Relaxed structures from a DFT study of a neutral Sn atom on Ga's site in clean GaN(0001)-2×2 with Ga adatoms

They can include metastable forms and reference structures, such as a clean host or a free molecule. Learned potentials proposed many of the starting structures, and made any amorphous part.

A slab (B3F9Ga62H9N60Sn, net moment 1 μB), relaxed in r2SCAN+rVV10 with the first 45 atoms held:
144
Lattice="11.0051 0 0 -5.5026 9.5307 0 0 0 27.5" pbc="T T F"
F 0.544 0.077 6
F 2.546 1.078 6
F 7.915 2.021 6
F 6.047 3.254 6
F 8.049 4.255 6
F 2.412 5.198 6
F 0.545 6.431 6
F 2.546 7.432 6
F -3.091 8.375 6
B 1.834 0 6.457
B 7.337 3.177 6.457
B 1.834 6.354 6.457
H 7.337 0 6.987
H -0.917 1.588 6.987
H 4.586 1.588 6.987
H 1.834 3.177 6.987
H -0.917 4.765 6.987
H 4.585 4.765 6.987
H -3.668 6.354 6.987
H -0.917 7.942 6.987
H 4.585 7.942 6.987
N 1.834 0 7.997
N 7.337 0 7.997
N -0.917 1.588 7.997
N 4.586 1.588 7.997
N 1.834 3.177 7.997
N 7.337 3.177 7.997
N -0.917 4.765 7.997
N 4.585 4.765 7.997
N -3.668 6.354 7.997
N 1.834 6.354 7.997
N -0.917 7.942 7.997
N 4.585 7.942 7.997
Ga 3.668 0 8.635
Ga 9.171 0 8.635
Ga 0.917 1.588 8.635
Ga 6.42 1.588 8.635
Ga -1.834 3.177 8.635
Ga 3.668 3.177 8.635
Ga 0.917 4.765 8.635
Ga 6.42 4.765 8.635
Ga -1.834 6.354 8.635
Ga 3.668 6.354 8.635
Ga -4.585 7.942 8.635
Ga 0.917 7.942 8.635
N 3.674 -0.001 10.579
N 9.171 0.001 10.571
N 0.913 1.594 10.575
N 6.418 1.583 10.579
N -1.827 3.177 10.579
N 3.668 3.178 10.571
N 0.914 4.76 10.579
N 6.416 4.772 10.575
N -1.835 6.354 10.571
N 3.674 6.354 10.579
N 0.914 7.947 10.575
N 6.417 7.936 10.579
Ga 1.832 0.002 11.212
Ga -0.914 1.59 11.231
Ga 4.586 1.587 11.228
Ga 1.83 3.174 11.229
Ga 7.336 3.181 11.212
Ga -0.916 4.764 11.23
Ga 4.589 4.768 11.229
Ga 1.833 6.356 11.214
Ga 7.334 6.351 11.231
Ga -0.913 7.943 11.229
Ga 4.586 7.941 11.23
Ga 1.832 9.527 11.229
N 1.829 0.006 13.16
N -0.912 1.588 13.172
N 4.585 1.59 13.168
N 1.83 3.172 13.169
N 7.335 3.185 13.16
N -0.918 4.767 13.17
N 4.592 4.766 13.169
N 7.335 6.349 13.172
N 1.831 6.359 13.163
N -0.911 7.939 13.169
N 4.585 7.944 13.17
N 1.833 9.523 13.169
Ga 9.169 0.002 13.813
Ga 0.918 1.587 13.837
Ga 6.427 1.59 13.799
Ga 3.665 3.183 13.804
Ga 9.168 3.175 13.808
Ga 0.92 4.767 13.808
Ga 6.421 4.764 13.837
Ga -1.835 6.356 13.813
Ga 3.666 6.352 13.808
Ga -4.582 7.944 13.808
Ga 0.918 7.941 13.837
Ga -1.839 9.525 13.799
N 9.167 0.005 15.748
N 6.432 1.589 15.733
N 3.662 3.188 15.736
N 9.167 3.172 15.745
N 0.923 4.765 15.745
N 3.665 6.349 15.745
N -1.837 6.36 15.748
N -4.579 7.944 15.745
N -1.841 9.52 15.733
N 0.917 1.588 15.806
N 6.42 4.765 15.806
N 0.917 7.942 15.806
Ga 4.586 1.588 16.349
Ga 7.351 0.028 16.416
Ga 10.057 1.589 16.415
Ga 7.351 3.15 16.416
Ga 1.85 3.204 16.416
Ga -0.917 4.765 16.391
Ga 4.555 4.765 16.416
Ga 1.85 6.327 16.415
Ga -3.653 6.381 16.415
Ga -0.948 7.944 16.416
Ga 4.586 7.942 16.391
Ga -3.652 9.505 16.416
N 4.586 1.588 18.217
N -0.917 4.765 18.261
N 4.586 7.942 18.261
N 7.344 0.031 18.391
N 10.057 1.589 18.386
N 7.344 3.147 18.392
N 1.857 3.198 18.392
N 4.556 4.756 18.391
N 1.85 6.327 18.387
N -3.653 6.381 18.387
N -0.947 7.952 18.391
N -3.645 9.51 18.392
Ga 0.914 1.589 18.7
Ga 6.421 4.768 18.7
Ga 0.919 7.94 18.7
Ga 3.704 0.061 19.122
Ga 6.349 1.589 19.122
Ga 3.704 3.116 19.121
Ga -1.825 3.2 19.14
Ga 0.892 4.762 19.14
Ga -1.818 6.334 19.139
Ga 3.684 6.373 19.14
Ga 6.395 7.946 19.14
Ga 3.678 9.508 19.139
Ga -0.918 4.766 20.792
Ga 4.585 7.943 20.792
Sn 4.585 1.589 21.163

A slab (B3F9Ga62H9N60Sn), relaxed in r2SCAN+rVV10 with the first 45 atoms held:
144
Lattice="11.0051 0 0 -5.5026 9.5307 0 0 0 27.5" pbc="T T F"
F 0.544 0.077 6
F 2.546 1.078 6
F 7.915 2.021 6
F 6.047 3.254 6
F 8.049 4.255 6
F 2.412 5.198 6
F 0.545 6.431 6
F 2.546 7.432 6
F -3.091 8.375 6
B 1.834 0 6.457
B 7.337 3.177 6.457
B 1.834 6.354 6.457
H 7.337 0 6.987
H -0.917 1.588 6.987
H 4.586 1.588 6.987
H 1.834 3.177 6.987
H -0.917 4.765 6.987
H 4.585 4.765 6.987
H -3.668 6.354 6.987
H -0.917 7.942 6.987
H 4.585 7.942 6.987
N 1.834 0 7.997
N 7.337 0 7.997
N -0.917 1.588 7.997
N 4.586 1.588 7.997
N 1.834 3.177 7.997
N 7.337 3.177 7.997
N -0.917 4.765 7.997
N 4.585 4.765 7.997
N -3.668 6.354 7.997
N 1.834 6.354 7.997
N -0.917 7.942 7.997
N 4.585 7.942 7.997
Ga 3.668 0 8.635
Ga 9.171 0 8.635
Ga 0.917 1.588 8.635
Ga 6.42 1.588 8.635
Ga -1.834 3.177 8.635
Ga 3.668 3.177 8.635
Ga 0.917 4.765 8.635
Ga 6.42 4.765 8.635
Ga -1.834 6.354 8.635
Ga 3.668 6.354 8.635
Ga -4.585 7.942 8.635
Ga 0.917 7.942 8.635
N 3.675 0.001 10.579
N 9.17 0.001 10.571
N 0.914 1.594 10.576
N 6.416 1.583 10.579
N -1.829 3.177 10.579
N 3.668 3.178 10.571
N 0.915 4.759 10.579
N 6.415 4.771 10.576
N -1.834 6.354 10.571
N 3.675 6.352 10.579
N 0.914 7.948 10.576
N 6.417 7.937 10.579
Ga 1.833 0.003 11.214
Ga -0.914 1.59 11.229
Ga 4.586 1.588 11.23
Ga 1.832 3.174 11.232
Ga 7.335 3.179 11.214
Ga -0.915 4.764 11.227
Ga 4.588 4.766 11.232
Ga 1.833 6.355 11.213
Ga 7.333 6.351 11.229
Ga -0.914 7.944 11.229
Ga 4.586 7.94 11.227
Ga 1.831 9.529 11.229
N 1.832 0.006 13.163
N -0.912 1.588 13.17
N 4.584 1.591 13.172
N 1.835 3.171 13.175
N 7.332 3.182 13.164
N -0.916 4.766 13.167
N 4.59 4.762 13.175
N 7.335 6.349 13.17
N 1.832 6.357 13.163
N -0.913 7.943 13.171
N 4.584 7.942 13.167
N 1.831 9.527 13.17
Ga 3.666 0 13.809
Ga 9.169 0.001 13.806
Ga 0.917 1.587 13.836
Ga 6.421 1.59 13.81
Ga 3.668 3.177 13.82
Ga 9.167 3.176 13.804
Ga 0.92 4.766 13.808
Ga 6.421 4.765 13.836
Ga -1.835 6.355 13.806
Ga 3.666 6.351 13.808
Ga -4.583 7.945 13.804
Ga 0.918 7.94 13.831
N 3.667 -0.001 15.75
N 9.168 0.002 15.74
N 9.164 3.175 15.741
N 0.923 4.762 15.748
N 3.668 6.347 15.747
N -1.835 6.358 15.74
N -4.58 7.947 15.741
N 0.914 1.589 15.807
N 6.421 1.589 15.75
N 3.667 3.178 15.762
N 6.421 4.769 15.806
N 0.919 7.94 15.797
Ga 7.353 0.023 16.406
Ga 4.586 1.587 16.412
Ga 10.049 1.589 16.404
Ga 1.849 3.201 16.42
Ga 7.35 3.152 16.413
Ga -0.919 4.765 16.392
Ga 4.557 4.764 16.419
Ga 1.85 6.326 16.41
Ga -3.649 6.388 16.404
Ga -0.945 7.94 16.405
Ga 4.586 7.943 16.391
Ga -3.653 9.506 16.413
N 4.6 1.561 18.306
N -0.931 4.769 18.267
N 4.588 7.954 18.266
N 7.353 0.02 18.378
N 10.032 1.589 18.377
N 1.806 3.196 18.394
N 7.344 3.157 18.392
N 4.583 4.798 18.394
N 1.85 6.325 18.382
N -3.641 6.403 18.376
N -0.943 7.938 18.377
N -3.656 9.513 18.392
Ga 0.879 1.574 18.684
Ga 6.45 4.791 18.683
Ga 0.918 7.938 18.689
Ga 3.678 0.003 19.141
Ga 6.409 1.582 19.14
Ga -1.826 3.201 19.146
Ga 0.865 4.782 19.147
Ga -1.82 6.34 19.143
Ga 3.679 6.406 19.146
Ga 6.393 7.946 19.145
Ga 3.673 9.51 19.143
Sn 3.687 3.144 19.462
Ga -0.94 4.771 20.818
Ga 4.592 7.963 20.817
Ga 4.829 1.163 21.12

A slab (B3F9Ga62H9N60Sn, net moment 1 μB), relaxed in r2SCAN+rVV10 with the first 45 atoms held:
144
Lattice="11.0051 0 0 -5.5026 9.5307 0 0 0 27.5" pbc="T T F"
F 0.544 0.077 6
F 2.546 1.078 6
F 7.915 2.021 6
F 6.047 3.254 6
F 8.049 4.255 6
F 2.412 5.198 6
F 0.545 6.431 6
F 2.546 7.432 6
F -3.091 8.375 6
B 1.834 0 6.457
B 7.337 3.177 6.457
B 1.834 6.354 6.457
H 7.337 0 6.987
H -0.917 1.588 6.987
H 4.586 1.588 6.987
H 1.834 3.177 6.987
H -0.917 4.765 6.987
H 4.585 4.765 6.987
H -3.668 6.354 6.987
H -0.917 7.942 6.987
H 4.585 7.942 6.987
N 1.834 0 7.997
N 7.337 0 7.997
N -0.917 1.588 7.997
N 4.586 1.588 7.997
N 1.834 3.177 7.997
N 7.337 3.177 7.997
N -0.917 4.765 7.997
N 4.585 4.765 7.997
N -3.668 6.354 7.997
N 1.834 6.354 7.997
N -0.917 7.942 7.997
N 4.585 7.942 7.997
Ga 3.668 0 8.635
Ga 9.171 0 8.635
Ga 0.917 1.588 8.635
Ga 6.42 1.588 8.635
Ga -1.834 3.177 8.635
Ga 3.668 3.177 8.635
Ga 0.917 4.765 8.635
Ga 6.42 4.765 8.635
Ga -1.834 6.354 8.635
Ga 3.668 6.354 8.635
Ga -4.585 7.942 8.635
Ga 0.917 7.942 8.635
N 3.674 0 10.578
N 9.171 0.001 10.571
N 0.914 1.594 10.575
N 6.417 1.583 10.578
N -1.828 3.177 10.579
N 3.668 3.178 10.571
N 0.915 4.759 10.579
N 6.416 4.771 10.575
N -1.835 6.354 10.571
N 3.675 6.353 10.579
N 0.914 7.947 10.575
N 6.417 7.937 10.579
Ga 1.833 0.003 11.213
Ga -0.913 1.59 11.23
Ga 4.586 1.588 11.229
Ga 1.831 3.174 11.231
Ga 7.335 3.18 11.213
Ga -0.916 4.764 11.229
Ga 4.589 4.766 11.231
Ga 1.833 6.356 11.215
Ga 7.333 6.351 11.23
Ga -0.914 7.944 11.229
Ga 4.586 7.941 11.229
Ga 1.831 9.528 11.229
N 1.831 0.007 13.161
N -0.912 1.588 13.171
N 4.584 1.591 13.169
N 1.833 3.171 13.172
N 7.333 3.183 13.161
N -0.917 4.766 13.168
N 4.591 4.764 13.172
N 7.334 6.349 13.171
N 1.832 6.357 13.163
N -0.912 7.942 13.169
N 4.585 7.942 13.168
N 1.831 9.526 13.169
Ga 9.169 0.002 13.808
Ga 0.918 1.587 13.839
Ga 6.422 1.591 13.806
Ga 3.667 3.18 13.815
Ga 9.166 3.176 13.806
Ga 0.921 4.765 13.809
Ga 6.421 4.764 13.839
Ga -1.834 6.357 13.808
Ga 3.667 6.351 13.809
Ga -4.582 7.946 13.806
Ga 0.918 7.94 13.834
Ga -1.837 9.529 13.806
N 9.166 0.004 15.741
N 6.424 1.589 15.74
N 9.163 3.173 15.742
N 0.923 4.762 15.746
N 3.668 6.347 15.746
N -1.835 6.36 15.741
N -4.579 7.947 15.742
N -1.837 9.527 15.74
N 0.916 1.588 15.809
N 3.664 3.184 15.75
N 6.421 4.766 15.808
N 0.918 7.94 15.799
Ga 7.35 0.026 16.41
Ga 4.584 1.59 16.395
Ga 10.051 1.589 16.406
Ga 7.349 3.146 16.42
Ga 1.852 3.201 16.422
Ga -0.919 4.765 16.388
Ga 4.556 4.762 16.422
Ga 1.85 6.326 16.41
Ga -3.65 6.386 16.406
Ga -0.946 7.944 16.41
Ga 4.586 7.944 16.388
Ga -3.648 9.505 16.42
N 4.598 1.567 18.266
N -0.93 4.768 18.259
N 4.589 7.955 18.259
N 7.349 0.022 18.379
N 10.036 1.589 18.377
N 7.341 3.147 18.396
N 1.812 3.194 18.394
N 4.582 4.794 18.394
N 1.852 6.324 18.381
N -3.642 6.399 18.377
N -0.942 7.943 18.379
N -3.645 9.512 18.396
Ga 0.885 1.572 18.686
Ga 6.45 4.785 18.686
Ga 0.92 7.938 18.687
Ga -1.829 3.201 19.138
Ga 0.868 4.777 19.139
Ga -1.816 6.342 19.134
Ga 3.684 6.402 19.139
Ga 6.397 7.95 19.138
Ga 3.669 9.51 19.134
Ga 3.705 0.032 19.167
Ga 6.374 1.573 19.166
Sn 3.705 3.114 19.467
Ga -0.939 4.771 20.796
Ga 4.592 7.963 20.796
Ga 4.852 1.128 21.214

A slab (B3F9Ga62H9N60Sn, net moment 1 μB), relaxed in r2SCAN+rVV10 with the first 45 atoms held:
144
Lattice="11.0051 0 0 -5.5026 9.5307 0 0 0 27.5" pbc="T T F"
F 0.544 0.077 6
F 2.546 1.078 6
F 7.915 2.021 6
F 6.047 3.254 6
F 8.049 4.255 6
F 2.412 5.198 6
F 0.545 6.431 6
F 2.546 7.432 6
F -3.091 8.375 6
B 1.834 0 6.457
B 7.337 3.177 6.457
B 1.834 6.354 6.457
H 7.337 0 6.987
H -0.917 1.588 6.987
H 4.586 1.588 6.987
H 1.834 3.177 6.987
H -0.917 4.765 6.987
H 4.585 4.765 6.987
H -3.668 6.354 6.987
H -0.917 7.942 6.987
H 4.585 7.942 6.987
N 1.834 0 7.997
N 7.337 0 7.997
N -0.917 1.588 7.997
N 4.586 1.588 7.997
N 1.834 3.177 7.997
N 7.337 3.177 7.997
N -0.917 4.765 7.997
N 4.585 4.765 7.997
N -3.668 6.354 7.997
N 1.834 6.354 7.997
N -0.917 7.942 7.997
N 4.585 7.942 7.997
Ga 3.668 0 8.635
Ga 9.171 0 8.635
Ga 0.917 1.588 8.635
Ga 6.42 1.588 8.635
Ga -1.834 3.177 8.635
Ga 3.668 3.177 8.635
Ga 0.917 4.765 8.635
Ga 6.42 4.765 8.635
Ga -1.834 6.354 8.635
Ga 3.668 6.354 8.635
Ga -4.585 7.942 8.635
Ga 0.917 7.942 8.635
N 3.675 0 10.578
N 9.171 0 10.57
N 0.914 1.594 10.573
N 6.417 1.583 10.58
N -1.828 3.177 10.578
N 3.668 3.177 10.57
N 0.915 4.76 10.578
N 6.416 4.771 10.576
N -1.834 6.354 10.572
N 3.675 6.354 10.58
N 0.914 7.948 10.576
N 6.417 7.936 10.578
Ga 1.832 0.003 11.212
Ga -0.913 1.59 11.228
Ga 4.585 1.587 11.23
Ga 1.831 3.174 11.229
Ga 7.337 3.179 11.214
Ga -0.916 4.763 11.23
Ga 4.588 4.766 11.23
Ga 1.832 6.355 11.214
Ga 7.333 6.352 11.23
Ga -0.915 7.945 11.23
Ga 4.587 7.942 11.23
Ga 1.833 9.528 11.23
N 1.83 0.007 13.157
N -0.911 1.588 13.165
N 4.581 1.59 13.17
N 1.832 3.171 13.165
N 7.336 3.181 13.164
N -0.916 4.764 13.17
N 4.589 4.763 13.172
N 1.831 6.357 13.164
N 7.335 6.351 13.172
N -0.913 7.943 13.172
N 4.587 7.947 13.17
N 1.834 9.526 13.172
Ga 9.174 0.009 13.816
Ga 0.918 1.587 13.839
Ga 6.42 1.59 13.801
Ga 3.659 3.179 13.816
Ga 9.172 3.169 13.811
Ga 0.924 4.76 13.811
Ga 6.421 4.764 13.83
Ga -1.834 6.353 13.806
Ga 3.667 6.355 13.801
Ga 0.918 7.941 13.83
Ga -4.579 7.951 13.811
Ga -1.845 9.529 13.811
N 9.175 0.015 15.75
N 6.42 1.589 15.741
N 3.654 3.181 15.75
N 9.174 3.163 15.747
N 0.928 4.755 15.747
N -1.834 6.354 15.743
N 3.668 6.354 15.74
N -4.574 7.953 15.747
N -1.849 9.527 15.747
N 0.917 1.588 15.786
N 6.42 4.765 15.8
N 0.917 7.942 15.8
Ga 7.356 0.029 16.396
Ga 4.575 1.588 16.372
Ga 7.356 3.148 16.396
Ga -0.912 4.756 16.372
Ga 4.551 4.764 16.396
Ga 1.849 6.323 16.396
Ga -3.654 6.385 16.396
Ga -0.952 7.945 16.396
Ga 4.591 7.951 16.372
Ga 1.829 0.008 16.463
Ga -0.907 1.589 16.463
Ga 1.829 3.169 16.463
N 4.573 1.588 18.256
N -0.911 4.755 18.256
N 4.592 7.953 18.255
N 7.33 0.027 18.375
N 10.035 1.589 18.39
N 1.86 3.223 18.39
N 7.329 3.15 18.376
N 4.565 4.785 18.376
N 1.861 6.347 18.376
N -3.642 6.361 18.376
N -0.937 7.923 18.376
N -3.642 9.485 18.39
Ga 6.419 4.766 18.686
Ga 0.917 7.942 18.685
Ga 6.369 1.588 19.101
Ga 3.676 3.181 19.088
Ga 9.164 3.182 19.089
Ga 0.916 4.774 19.089
Ga -1.81 6.31 19.102
Ga 3.694 6.398 19.103
Ga 6.418 7.935 19.09
Ga -1.826 9.528 19.089
Ga 3.662 9.526 19.089
Sn 0.917 1.589 19.557
Ga 4.501 1.59 20.774
Ga -0.874 4.693 20.775
Ga 4.626 8.013 20.774

A slab (B3F9Ga62H9N60Sn), relaxed in r2SCAN+rVV10 with the first 45 atoms held:
144
Lattice="11.0051 0 0 -5.5026 9.5307 0 0 0 27.5" pbc="T T F"
F 0.544 0.077 6
F 2.546 1.078 6
F 7.915 2.021 6
F 6.047 3.254 6
F 8.049 4.255 6
F 2.412 5.198 6
F 0.545 6.431 6
F 2.546 7.432 6
F -3.091 8.375 6
B 1.834 0 6.457
B 7.337 3.177 6.457
B 1.834 6.354 6.457
H 7.337 0 6.987
H -0.917 1.588 6.987
H 4.586 1.588 6.987
H 1.834 3.177 6.987
H -0.917 4.765 6.987
H 4.585 4.765 6.987
H -3.668 6.354 6.987
H -0.917 7.942 6.987
H 4.585 7.942 6.987
N 1.834 0 7.997
N 7.337 0 7.997
N -0.917 1.588 7.997
N 4.586 1.588 7.997
N 1.834 3.177 7.997
N 7.337 3.177 7.997
N -0.917 4.765 7.997
N 4.585 4.765 7.997
N -3.668 6.354 7.997
N 1.834 6.354 7.997
N -0.917 7.942 7.997
N 4.585 7.942 7.997
Ga 3.668 0 8.635
Ga 9.171 0 8.635
Ga 0.917 1.588 8.635
Ga 6.42 1.588 8.635
Ga -1.834 3.177 8.635
Ga 3.668 3.177 8.635
Ga 0.917 4.765 8.635
Ga 6.42 4.765 8.635
Ga -1.834 6.354 8.635
Ga 3.668 6.354 8.635
Ga -4.585 7.942 8.635
Ga 0.917 7.942 8.635
N 3.675 0 10.584
N 9.172 0.001 10.57
N 0.912 1.594 10.574
N 6.417 1.583 10.584
N -1.827 3.176 10.578
N 3.668 3.177 10.575
N 0.914 4.761 10.578
N 6.417 4.772 10.574
N -1.835 6.353 10.57
N 3.674 6.355 10.578
N 0.914 7.947 10.574
N 6.417 7.935 10.577
Ga 1.828 0.002 11.211
Ga -0.915 1.59 11.233
Ga 4.586 1.587 11.233
Ga 1.826 3.175 11.227
Ga 7.339 3.183 11.212
Ga -0.916 4.764 11.23
Ga 4.59 4.771 11.228
Ga 1.833 6.356 11.217
Ga 7.334 6.352 11.233
Ga -0.912 7.939 11.228
Ga 4.586 7.941 11.23
Ga 1.835 9.524 11.227
N 1.822 0.003 13.161
N -0.911 1.588 13.175
N 4.585 1.59 13.196
N 1.824 3.174 13.169
N 7.34 3.188 13.161
N -0.918 4.767 13.17
N 4.593 4.773 13.17
N 7.335 6.348 13.175
N 1.831 6.36 13.167
N -0.91 7.933 13.17
N 4.585 7.944 13.169
N 1.839 9.52 13.169
Ga 9.176 0.001 13.821
Ga 0.917 1.587 13.845
Ga 6.448 1.59 13.779
Ga -1.831 3.177 13.816
Ga 3.654 3.201 13.784
Ga 0.916 4.772 13.817
Ga 6.421 4.765 13.845
Ga -1.837 6.35 13.821
Ga 3.663 6.358 13.816
Ga 0.918 7.94 13.845
Ga 6.418 7.939 13.816
Ga -1.85 9.507 13.779
N 6.516 1.589 15.729
N 3.62 3.26 15.733
N -1.883 9.447 15.729
N 9.185 0.004 15.755
N 0.927 1.589 15.813
N -1.82 3.173 15.751
N 0.913 4.78 15.752
N 6.415 4.758 15.813
N -1.845 6.343 15.755
N 3.657 6.364 15.751
N 6.415 7.928 15.752
N 0.913 7.95 15.813
Sn 4.586 1.587 16.442
Ga 10.065 1.589 16.439
Ga -0.917 4.765 16.421
Ga 1.846 6.334 16.439
Ga -3.657 6.374 16.439
Ga 4.585 7.941 16.421
Ga 1.804 3.225 16.452
Ga 7.393 3.179 16.452
Ga 4.56 4.816 16.451
Ga -0.943 7.893 16.451
Ga -3.699 9.483 16.452
Ga 1.89 9.529 16.452
N -0.917 4.765 18.291
N 4.585 7.941 18.291
N 7.348 0.029 18.417
N 4.585 1.588 18.416
N 10.061 1.588 18.404
N 7.348 3.148 18.417
N 1.853 3.201 18.417
N 4.555 4.761 18.417
N 1.848 6.33 18.404
N -3.655 6.378 18.404
N -0.948 7.946 18.416
N -3.65 9.506 18.417
Ga 0.915 1.588 18.746
Ga 6.42 4.766 18.746
Ga 0.917 7.94 18.744
Ga -1.814 3.198 19.182
Ga 0.887 4.772 19.182
Ga -1.826 6.324 19.18
Ga 3.676 6.382 19.182
Ga 6.389 7.935 19.182
Ga 3.689 9.508 19.181
Ga 6.438 1.588 19.261
Ga 3.66 3.193 19.26
Ga -1.844 9.513 19.261
Ga 4.585 1.588 20.934
Ga -0.918 4.767 20.862
Ga 4.585 7.944 20.862

A slab (B3F9Ga62H9N60Sn), relaxed in r2SCAN+rVV10 with the first 45 atoms held:
144
Lattice="11.0051 0 0 -5.5026 9.5307 0 0 0 27.5" pbc="T T F"
F 0.544 0.077 6
F 2.546 1.078 6
F 7.915 2.021 6
F 6.047 3.254 6
F 8.049 4.255 6
F 2.412 5.198 6
F 0.545 6.431 6
F 2.546 7.432 6
F -3.091 8.375 6
B 1.834 0 6.457
B 7.337 3.177 6.457
B 1.834 6.354 6.457
H 7.337 0 6.987
H -0.917 1.588 6.987
H 4.586 1.588 6.987
H 1.834 3.177 6.987
H -0.917 4.765 6.987
H 4.585 4.765 6.987
H -3.668 6.354 6.987
H -0.917 7.942 6.987
H 4.585 7.942 6.987
N 1.834 0 7.997
N 7.337 0 7.997
N -0.917 1.588 7.997
N 4.586 1.588 7.997
N 1.834 3.177 7.997
N 7.337 3.177 7.997
N -0.917 4.765 7.997
N 4.585 4.765 7.997
N -3.668 6.354 7.997
N 1.834 6.354 7.997
N -0.917 7.942 7.997
N 4.585 7.942 7.997
Ga 3.668 0 8.635
Ga 9.171 0 8.635
Ga 0.917 1.588 8.635
Ga 6.42 1.588 8.635
Ga -1.834 3.177 8.635
Ga 3.668 3.177 8.635
Ga 0.917 4.765 8.635
Ga 6.42 4.765 8.635
Ga -1.834 6.354 8.635
Ga 3.668 6.354 8.635
Ga -4.585 7.942 8.635
Ga 0.917 7.942 8.635
N 9.17 -0.001 10.57
N 0.914 1.594 10.58
N 6.418 1.583 10.579
N -1.829 3.177 10.578
N 3.668 3.177 10.575
N 0.914 4.76 10.584
N 6.418 4.771 10.575
N -1.835 6.356 10.57
N 3.675 6.355 10.578
N 0.913 7.949 10.575
N 6.416 7.936 10.578
N -1.827 9.529 10.578
Ga 4.589 1.583 11.227
Ga 10.086 1.589 11.227
Ga 1.832 3.175 11.232
Ga 7.335 3.179 11.217
Ga -0.921 4.765 11.227
Ga 4.591 4.771 11.228
Ga 1.835 6.36 11.211
Ga 7.334 6.352 11.231
Ga -0.914 7.943 11.233
Ga 4.587 7.942 11.232
Ga -3.667 9.529 11.211
Ga 1.832 9.528 11.231
N 4.589 1.584 13.169
N 10.085 1.586 13.169
N 1.833 3.173 13.192
N 7.335 3.181 13.167
N -0.925 4.768 13.169
N 4.595 4.77 13.17
N 7.335 6.35 13.172
N 1.834 6.365 13.161
N -0.913 7.942 13.175
N 4.584 7.943 13.172
N -3.668 9.528 13.16
N 1.833 9.526 13.172
Ga 0.908 1.57 13.806
Ga 6.428 1.589 13.815
Ga 3.687 3.178 13.787
Ga 9.168 3.174 13.819
Ga 0.91 4.784 13.782
Ga 6.426 4.765 13.84
Ga -1.839 6.359 13.819
Ga 3.666 6.353 13.816
Ga -4.584 7.94 13.815
Ga 0.916 7.946 13.84
Ga -1.838 9.528 13.819
Ga 3.665 9.529 13.819
N 3.75 3.181 15.736
N 0.879 4.839 15.732
N 3.66 0.001 15.759
N 0.878 1.521 15.781
N 6.441 1.586 15.752
N -1.83 3.171 15.759
N 6.435 4.766 15.805
N 3.662 6.343 15.756
N -1.847 6.371 15.755
N 6.418 7.933 15.751
N 0.91 7.955 15.805
N 3.661 9.525 15.754
Ga 7.353 0.022 16.433
Ga 4.626 1.559 16.43
Ga 7.354 3.151 16.436
Ga -0.963 4.786 16.43
Ga 4.596 4.792 16.444
Ga -3.659 6.38 16.433
Ga 1.852 6.376 16.445
Ga -0.948 7.945 16.435
Ga 4.585 7.941 16.415
Ga 10.027 1.571 16.452
Sn 1.847 3.2 16.507
Ga -3.654 9.469 16.452
N 4.575 1.594 18.299
N -0.906 4.759 18.299
N 4.581 7.934 18.286
N 7.349 0.018 18.399
N 10.052 1.581 18.415
N 7.354 3.148 18.405
N 4.554 4.756 18.413
N 1.842 6.322 18.414
N -3.659 6.374 18.398
N -0.951 7.943 18.405
N -3.658 9.495 18.415
N 1.834 3.177 18.591
Ga 6.423 4.759 18.745
Ga 0.91 7.942 18.746
Ga 0.883 1.529 18.877
Ga 3.68 0.023 19.172
Ga 6.402 1.581 19.171
Ga -1.82 3.199 19.172
Ga -1.831 6.335 19.17
Ga 3.679 6.373 19.178
Ga 6.385 7.923 19.173
Ga 3.669 9.492 19.172
Ga 3.733 3.153 19.269
Ga 0.864 4.809 19.27
Ga 4.635 1.53 20.886
Ga -0.993 4.78 20.886
Ga 4.586 7.944 20.857
